Relaxed structures from a DFT study of these cases:
- the reaction tBuCOOH → O2CtBu* + H* (by O-H scission, opening one of the surface's Si-O bonds; tBuCOOH = pivalic acid) on methylated amorphous SiO2 (a model of SiOCH), with 2.8 Si-CH3 and 1.4 OH per nm²
- the reaction tBuCOOH → C5H10O2(CH3)* (in which the surface's Si-C bond parts, with what it took from the surface in brackets; tBuCOOH = pivalic acid) on methylated amorphous SiO2 (a model of SiOCH), with 2.8 Si-CH3 and 1.4 OH per nm²
- the reaction OH* + tBuCOOH → O2CtBu* + H2O (tBuCOOH = pivalic acid) on methylated amorphous SiO2 (a model of SiOCH), with 2.8 Si-CH3 and 1.4 OH per nm²
- pivalic acid adsorbed on methylated amorphous SiO2 (a model of SiOCH), with 2.8 Si-CH3 and 1.4 OH per nm²

They can include metastable forms and reference structures, such as a clean host or a free molecule. Learned potentials proposed many of the starting structures, and made any amorphous part.

A slab (C9H28O57Si29), relaxed in r2SCAN+rVV10 with the first 34 atoms held:
123
Lattice="12.0481 0 0 -0.1842 12.0409 0 0 0 32.5" pbc="T T F"
H 6.495 8.504 6
H 1.397 2.37 6.221
H 5.891 4.253 6.189
H 11.44 11.547 6.236
O 0.269 11.59 6.618
O 0.771 2.226 6.933
O 8.161 3.645 7.092
H 10.634 4.226 7.212
Si 6.606 3.958 7.436
Si 6.571 8.685 7.449
Si 0.771 0.764 7.654
O 7.192 10.182 7.744
H 2.94 4.14 7.884
Si 9.444 3.98 8.027
O 5.941 2.668 8.148
O 7.549 7.546 8.092
O 5.076 8.57 8.086
O 2.237 0.405 8.21
O 6.488 5.182 8.481
O 9.145 0.083 8.704
O 11.695 0.874 8.784
O 9.067 5.368 8.81
O 3.884 10.753 8.875
O 9.703 2.679 8.951
Si 7.654 6.183 8.968
Si 7.948 10.878 9.001
Si 3.326 0.06 9.347
Si 10.2 1.178 9.301
Si 4.285 9.267 9.312
O 8.806 9.659 9.647
O 2.968 8.441 9.835
O 6.863 11.426 10.101
O 5.329 9.28 10.562
O 2.308 11.819 10.685
Si 3.016 4.298 9.331
O 3.013 5.893 9.469
O 4.473 1.164 9.662
Si 5.366 2.514 9.67
O 4.384 3.745 9.99
O 1.802 3.598 10.151
O 7.307 6.463 10.517
Si 2.85 7.024 10.581
O 6.535 2.623 10.811
O 10.324 1.088 10.903
Si 9.204 9.478 11.211
O 1.408 6.792 11.289
O 11.727 3.264 11.542
O 10.687 10.019 11.471
O 4.136 7.034 11.584
Si 1.299 3.316 11.666
O 9.019 7.966 11.719
Si 7.094 11.465 11.716
Si 10.464 2.339 11.92
O 9.037 3.158 11.865
Si 4.969 8.403 11.919
Si 7.577 2.412 12.038
Si 7.673 7.091 11.953
Si 2.005 0.294 12.133
O 7.935 0.846 12.068
O 8.184 10.355 12.094
O 1.963 1.928 12.214
O 0.314 11.83 12.33
O 6.409 7.967 12.517
O 1.687 4.574 12.644
O 5.868 11.262 12.747
Si 1.159 6.122 12.753
Si 11.438 10.598 12.775
O 3.976 9.252 12.868
O 7.999 5.964 13.038
O 0.277 9.353 13.29
O 2.734 11.618 13.263
O 10.754 1.816 13.409
O 11.7 6.128 13.357
O 7.076 2.761 13.541
H 9.206 3.892 13.747
O 1.935 7.171 13.74
O 10.395 11.234 13.864
Si 3.356 10.283 13.959
Si 1.138 8.475 14.349
Si 5.97 11.244 14.416
Si 10.299 0.685 14.465
O 9.163 4.28 14.63
Si 8.5 5.776 14.579
H 7.053 9.113 14.733
H 8.282 10.372 14.734
O 6.226 0.73 14.926
O 8.781 1.026 14.853
Si 7.373 1.87 14.914
Si 11.302 6.482 14.937
O 2.267 9.498 14.882
O 9.713 6.809 14.953
O 4.53 10.719 14.951
C 7.275 10.13 15.061
H 6.226 5.488 15.443
O 0.068 7.849 15.386
O 11.326 0.934 15.739
H 11.431 4.161 15.73
C 7.106 6.062 15.738
H 6.839 7.12 15.724
H 0.875 5.061 16.074
C 11.831 5.12 16.056
H 7.259 10.154 16.153
H 1.778 0.945 16.279
C 7.23 2.774 16.501
H 6.321 3.374 16.542
H 8.088 3.409 16.705
H 1.618 11.264 16.699
C 11.262 0.121 16.827
H 7.366 5.803 16.765
O 10.203 11.34 16.939
C 1.679 0.232 17.098
H 11.496 5.308 17.078
H 7.16 2.015 17.284
H 0.263 2.546 17.521
C 0.331 0.386 17.816
H 2.488 0.41 17.809
C 0.18 1.824 18.334
H 0.133 10.406 18.605
H 11.266 1.967 18.83
C 0.04 11.431 18.966
H 0.969 2.028 19.06
H 11.128 11.52 19.475
H 0.837 11.621 19.687

A slab (C4H20O56Si29), relaxed in r2SCAN+rVV10 with the first 34 atoms held:
109
Lattice="12.0481 0 0 -0.1842 12.0409 0 0 0 32.5" pbc="T T F"
H 6.495 8.504 6
H 1.397 2.37 6.221
H 5.891 4.253 6.189
H 11.44 11.547 6.236
O 0.269 11.59 6.618
O 0.771 2.226 6.933
O 8.161 3.645 7.092
H 10.634 4.226 7.212
Si 6.606 3.958 7.436
Si 6.571 8.685 7.449
Si 0.771 0.764 7.654
O 7.192 10.182 7.744
H 2.94 4.14 7.884
Si 9.444 3.98 8.027
O 5.941 2.668 8.148
O 7.549 7.546 8.092
O 5.076 8.57 8.086
O 2.237 0.405 8.21
O 6.488 5.182 8.481
O 9.145 0.083 8.704
O 11.695 0.874 8.784
O 9.067 5.368 8.81
O 3.884 10.753 8.875
O 9.703 2.679 8.951
Si 7.654 6.183 8.968
Si 7.948 10.878 9
Si 3.326 0.06 9.346
Si 10.2 1.178 9.301
Si 4.285 9.267 9.312
O 8.806 9.659 9.647
O 2.968 8.441 9.835
O 6.863 11.426 10.101
O 5.329 9.28 10.562
O 2.308 11.819 10.685
Si 3.015 4.298 9.331
O 3.012 5.893 9.469
O 4.473 1.163 9.662
Si 5.366 2.514 9.669
O 4.383 3.744 9.99
O 1.802 3.599 10.151
O 7.307 6.462 10.517
Si 2.85 7.024 10.58
O 6.536 2.625 10.809
O 10.323 1.087 10.904
Si 9.205 9.48 11.211
O 1.408 6.792 11.289
O 11.727 3.26 11.544
O 10.684 10.023 11.475
O 4.136 7.032 11.582
Si 1.299 3.315 11.667
O 9.019 7.967 11.719
Si 7.094 11.466 11.714
Si 10.466 2.333 11.927
O 9.04 3.156 11.87
Si 4.968 8.402 11.919
Si 7.578 2.412 12.036
Si 7.674 7.092 11.952
Si 2.006 0.293 12.133
O 7.933 0.846 12.068
O 8.18 10.352 12.095
O 1.966 1.928 12.213
O 0.315 11.83 12.333
O 6.409 7.966 12.517
O 1.685 4.575 12.643
O 5.864 11.26 12.741
Si 1.158 6.123 12.752
Si 11.436 10.601 12.782
O 3.976 9.248 12.869
O 8.002 5.964 13.036
O 0.273 9.351 13.29
O 2.738 11.615 13.259
O 10.755 1.816 13.418
O 11.695 6.127 13.353
O 7.072 2.762 13.537
H 9.201 3.885 13.746
O 1.93 7.169 13.743
O 10.395 11.233 13.872
Si 3.353 10.28 13.959
Si 1.135 8.478 14.352
Si 5.964 11.243 14.407
Si 10.318 0.684 14.491
O 9.163 4.276 14.63
Si 8.498 5.772 14.577
H 7.057 9.113 14.713
H 8.277 10.377 14.712
O 6.228 0.726 14.922
O 8.781 1.03 14.851
Si 7.373 1.868 14.906
Si 11.302 6.482 14.932
O 2.266 9.496 14.883
O 4.533 10.71 14.949
O 9.711 6.803 14.958
C 7.274 10.129 15.047
H 6.221 5.489 15.431
O 0.062 7.848 15.386
H 11.435 4.163 15.704
C 7.1 6.059 15.732
H 6.834 7.118 15.716
O 11.254 0.749 15.81
C 11.836 5.116 16.045
H 0.878 5.055 16.061
H 7.25 10.144 16.139
H 11.179 1.517 16.378
C 7.216 2.776 16.493
H 6.311 3.383 16.519
H 8.072 3.408 16.709
H 7.353 5.799 16.761
H 11.499 5.295 17.069
H 7.126 2.022 17.278

A slab (C9H30O58Si29), relaxed in r2SCAN+rVV10 with the first 34 atoms held:
126
Lattice="12.0481 0 0 -0.1842 12.0409 0 0 0 32.5" pbc="T T F"
H 6.495 8.504 6
H 1.397 2.37 6.221
H 5.891 4.253 6.189
H 11.44 11.547 6.236
O 0.269 11.59 6.618
O 0.771 2.226 6.933
O 8.161 3.645 7.092
H 10.634 4.226 7.212
Si 6.606 3.958 7.436
Si 6.571 8.685 7.449
Si 0.771 0.764 7.654
O 7.192 10.182 7.744
H 2.94 4.14 7.884
Si 9.444 3.98 8.027
O 5.941 2.668 8.148
O 7.549 7.546 8.092
O 5.076 8.57 8.086
O 2.237 0.405 8.21
O 6.488 5.182 8.481
O 9.145 0.083 8.704
O 11.695 0.874 8.784
O 9.067 5.368 8.81
O 3.884 10.753 8.875
O 9.703 2.679 8.951
Si 7.654 6.183 8.968
Si 7.948 10.878 9
Si 3.326 0.06 9.346
Si 10.2 1.178 9.301
Si 4.285 9.267 9.312
O 8.806 9.659 9.647
O 2.968 8.441 9.835
O 6.863 11.426 10.101
O 5.329 9.28 10.562
O 2.308 11.819 10.685
Si 2.957 4.272 9.351
O 2.975 5.869 9.502
Si 5.35 2.515 9.642
O 4.48 1.149 9.662
O 4.323 3.702 10.004
O 1.719 3.587 10.177
O 7.368 6.454 10.53
O 6.634 2.656 10.609
Si 2.852 7.026 10.592
O 10.238 1.041 10.905
Si 9.281 9.523 11.195
O 1.435 6.801 11.347
O 10.827 9.885 11.415
O 4.139 7.048 11.589
O 11.697 3.092 11.741
Si 1.266 3.265 11.71
Si 7.159 11.521 11.722
O 9.002 8.05 11.768
Si 4.985 8.407 11.918
Si 10.37 2.204 12.022
Si 7.457 2.536 11.995
O 9.008 3.123 11.962
Si 7.708 7.1 11.966
Si 2.036 0.283 12.142
O 8.428 10.589 12.052
O 7.698 0.962 12.203
O 2.006 1.91 12.243
O 0.341 11.8 12.285
O 6.422 7.954 12.483
O 1.667 4.535 12.665
Si 11.632 10.44 12.696
Si 1.204 6.097 12.792
O 6.034 11.049 12.792
O 4.052 9.252 12.933
O 6.603 3.248 13.139
O 8.056 6.018 13.086
O 0.609 9.262 13.097
O 2.773 11.611 13.265
O 11.736 6.151 13.372
O 10.463 1.534 13.478
H 9.124 3.778 13.776
O 2.03 7.069 13.825
O 10.678 10.924 13.931
Si 3.44 10.324 13.993
H 6.599 2.972 14.075
Si 1.292 8.451 14.33
Si 6.178 10.857 14.423
Si 10.829 0.39 14.559
O 9.176 4.218 14.636
Si 8.55 5.724 14.609
H 8.024 9.217 14.609
H 6.439 8.437 14.681
Si 11.357 6.537 14.941
O 2.387 9.486 14.924
O 4.63 10.861 14.944
O 9.756 6.767 15.015
C 7.002 9.314 14.984
O 7.151 0.069 15.096
O 0.257 0.645 15.189
O 0.097 7.947 15.308
H 0.47 1.526 15.5
H 6.282 5.425 15.468
O 9.711 0.488 15.718
O 6.193 2.822 15.758
C 7.2 5.877 15.847
H 11.421 4.283 15.871
H 0.967 5.07 15.996
C 11.937 5.219 16.091
H 7.004 6.909 16.129
H 7.036 9.328 16.074
Si 8.213 0.352 16.285
H 7.494 5.331 16.746
C 6.624 2.496 16.837
O 7.757 1.787 16.991
H 11.728 5.492 17.128
H 4.05 3.335 17.195
H 8.616 10.268 17.372
H 5.107 4.711 17.503
C 8.049 11.156 17.653
C 4.76 3.759 17.905
H 4.754 0.968 17.96
H 7.048 10.849 17.959
C 5.925 2.806 18.152
H 8.542 11.604 18.519
C 5.397 1.464 18.691
H 4.243 3.95 18.848
H 7.3 4.366 18.81
H 6.218 0.794 18.948
C 6.911 3.407 19.158
H 7.752 2.739 19.337
H 4.811 1.647 19.593
H 6.396 3.58 20.105

A slab (C4H20O56Si29), relaxed in r2SCAN+rVV10 with the first 34 atoms held:
109
Lattice="12.0481 0 0 -0.1842 12.0409 0 0 0 32.5" pbc="T T F"
H 6.495 8.504 6
H 1.397 2.37 6.221
H 5.891 4.253 6.189
H 11.44 11.547 6.236
O 0.269 11.59 6.618
O 0.771 2.226 6.933
O 8.161 3.645 7.092
H 10.634 4.226 7.212
Si 6.606 3.958 7.436
Si 6.571 8.685 7.449
Si 0.771 0.764 7.654
O 7.192 10.182 7.744
H 2.94 4.14 7.884
Si 9.444 3.98 8.027
O 5.941 2.668 8.148
O 7.549 7.546 8.092
O 5.076 8.57 8.086
O 2.237 0.405 8.21
O 6.488 5.182 8.481
O 9.145 0.083 8.704
O 11.695 0.874 8.784
O 9.067 5.368 8.81
O 3.884 10.753 8.875
O 9.703 2.679 8.951
Si 7.654 6.183 8.968
Si 7.948 10.878 9
Si 3.326 0.06 9.346
Si 10.2 1.178 9.301
Si 4.285 9.267 9.312
O 8.806 9.659 9.647
O 2.968 8.441 9.835
O 6.863 11.426 10.101
O 5.329 9.28 10.562
O 2.308 11.819 10.685
Si 3.013 4.297 9.331
O 3.007 5.892 9.471
O 4.473 1.164 9.663
Si 5.367 2.515 9.67
O 4.382 3.745 9.99
O 1.801 3.595 10.151
O 7.307 6.466 10.515
Si 2.848 7.024 10.582
O 6.538 2.631 10.808
O 10.323 1.084 10.903
Si 9.203 9.483 11.212
O 1.408 6.795 11.295
O 11.728 3.253 11.548
O 10.682 10.03 11.475
O 4.136 7.031 11.582
Si 1.299 3.314 11.668
O 9.02 7.97 11.72
Si 7.091 11.467 11.715
Si 10.469 2.325 11.933
O 9.043 3.15 11.878
Si 4.968 8.401 11.918
Si 7.576 2.414 12.039
Si 7.675 7.093 11.951
Si 2.009 0.295 12.132
O 7.927 0.848 12.063
O 8.181 10.357 12.097
O 1.97 1.928 12.216
O 0.319 11.832 12.335
O 6.409 7.966 12.517
O 1.688 4.574 12.643
O 5.863 11.26 12.744
Si 1.158 6.121 12.757
Si 11.44 10.6 12.779
O 3.971 9.247 12.866
O 8.006 5.962 13.03
O 0.282 9.349 13.276
O 2.738 11.619 13.264
O 10.767 1.799 13.419
O 11.699 6.126 13.361
O 7.065 2.763 13.538
H 9.217 3.889 13.734
O 1.934 7.168 13.746
O 10.422 11.23 13.894
Si 3.355 10.279 13.957
Si 1.135 8.475 14.345
Si 5.965 11.245 14.411
Si 10.309 0.688 14.504
O 9.176 4.278 14.618
Si 8.502 5.768 14.572
H 7.058 9.113 14.716
H 8.276 10.38 14.722
O 8.768 1.016 14.824
O 6.219 0.728 14.924
Si 7.37 1.868 14.908
Si 11.299 6.481 14.941
O 2.258 9.505 14.88
O 4.531 10.709 14.949
O 9.707 6.807 14.956
C 7.272 10.129 15.053
H 6.239 5.419 15.421
O 0.055 7.86 15.379
C 7.088 6.038 15.712
H 6.777 7.084 15.654
H 11.427 4.171 15.783
O 11.123 0.871 15.89
H 11.941 0.388 16.014
H 0.88 5.073 16.074
C 11.837 5.137 16.074
H 7.246 10.141 16.145
C 7.234 2.764 16.5
H 6.285 3.295 16.579
H 8.052 3.456 16.675
H 7.34 5.823 16.751
H 11.523 5.352 17.097
H 7.249 2.001 17.282

A slab (C9H30O58Si29), relaxed in r2SCAN+rVV10 with the first 34 atoms held:
126
Lattice="12.0481 0 0 -0.1842 12.0409 0 0 0 32.5" pbc="T T F"
H 6.495 8.504 6
H 1.397 2.37 6.221
H 5.891 4.253 6.189
H 11.44 11.547 6.236
O 0.269 11.59 6.618
O 0.771 2.226 6.933
O 8.161 3.645 7.092
H 10.634 4.226 7.212
Si 6.606 3.958 7.436
Si 6.571 8.685 7.449
Si 0.771 0.764 7.654
O 7.192 10.182 7.744
H 2.94 4.14 7.884
Si 9.444 3.98 8.027
O 5.941 2.668 8.148
O 7.549 7.546 8.092
O 5.076 8.57 8.086
O 2.237 0.405 8.21
O 6.488 5.182 8.481
O 9.145 0.083 8.704
O 11.695 0.874 8.784
O 9.067 5.368 8.81
O 3.884 10.753 8.875
O 9.703 2.679 8.951
Si 7.654 6.183 8.968
Si 7.948 10.878 9.001
Si 3.326 0.06 9.347
Si 10.2 1.178 9.301
Si 4.285 9.267 9.312
O 8.806 9.659 9.647
O 2.968 8.441 9.835
O 6.863 11.426 10.101
O 5.329 9.28 10.562
O 2.308 11.819 10.685
Si 2.998 4.294 9.333
O 2.994 5.889 9.473
O 4.475 1.165 9.665
Si 5.366 2.521 9.681
O 4.37 3.746 9.988
O 1.785 3.591 10.156
O 7.299 6.467 10.517
Si 2.849 7.023 10.583
O 10.307 1.074 10.905
O 6.496 2.652 10.87
Si 9.227 9.474 11.201
O 1.415 6.798 11.306
O 10.728 9.972 11.434
O 11.715 3.23 11.574
O 4.146 7.027 11.576
Si 1.283 3.302 11.673
O 9.006 7.971 11.723
Si 7.098 11.443 11.712
O 9.024 3.14 11.83
Si 10.437 2.317 11.946
Si 4.951 8.417 11.912
Si 7.646 7.115 11.95
Si 2.013 0.291 12.135
O 7.854 0.845 12.098
Si 7.579 2.421 12.07
O 8.252 10.397 12.085
O 1.968 1.923 12.221
O 0.328 11.809 12.319
O 6.399 8.019 12.506
O 1.673 4.564 12.647
Si 11.487 10.542 12.737
O 5.876 11.131 12.721
Si 1.151 6.112 12.759
O 3.904 9.24 12.827
O 7.912 6.005 13.073
O 0.351 9.3 13.213
O 11.685 6.148 13.341
O 2.739 11.625 13.279
O 10.714 1.748 13.421
O 7.199 2.755 13.64
O 1.947 7.126 13.769
Si 3.336 10.265 13.949
O 10.473 11.131 13.872
H 4.877 6.762 14.246
Si 1.154 8.449 14.337
H 8.306 3.938 14.42
Si 5.975 11.149 14.384
Si 10.328 0.58 14.474
Si 8.356 6.065 14.646
H 8.266 10.242 14.581
O 6.18 0.662 14.82
O 8.767 0.804 14.787
Si 7.408 1.697 14.937
H 5.447 4.797 14.888
Si 11.239 6.531 14.9
O 9.681 6.976 14.865
O 2.253 9.492 14.891
O 4.542 10.626 14.935
O 8.793 4.549 14.997
H 7.042 9.054 15.018
C 7.311 10.109 15.081
C 4.849 7.031 15.304
O 0.055 7.865 15.365
H 4.968 8.108 15.388
O 7.212 6.771 15.541
H 11.219 4.209 15.698
H 3.874 6.749 15.694
O 11.158 0.793 15.847
O 5.841 4.907 15.761
C 11.647 5.15 16.04
C 5.953 6.289 16.029
H 11.874 0.192 16.052
H 0.684 5.041 16.112
H 7.438 10.358 16.138
C 7.386 2.42 16.612
H 6.449 2.933 16.815
H 8.21 3.104 16.793
H 11.267 5.352 17.043
H 7.477 1.565 17.289
H 6.964 8.401 17.481
H 5.198 8.541 17.547
C 5.949 6.483 17.571
H 8.09 6.156 17.81
H 3.776 6.457 17.835
H 4.538 4.86 17.921
C 6.057 7.972 17.908
H 7.117 4.688 17.982
C 7.147 5.756 18.187
C 4.66 5.914 18.172
H 6.101 8.093 18.992
H 7.134 5.894 19.271
H 4.701 6.004 19.259
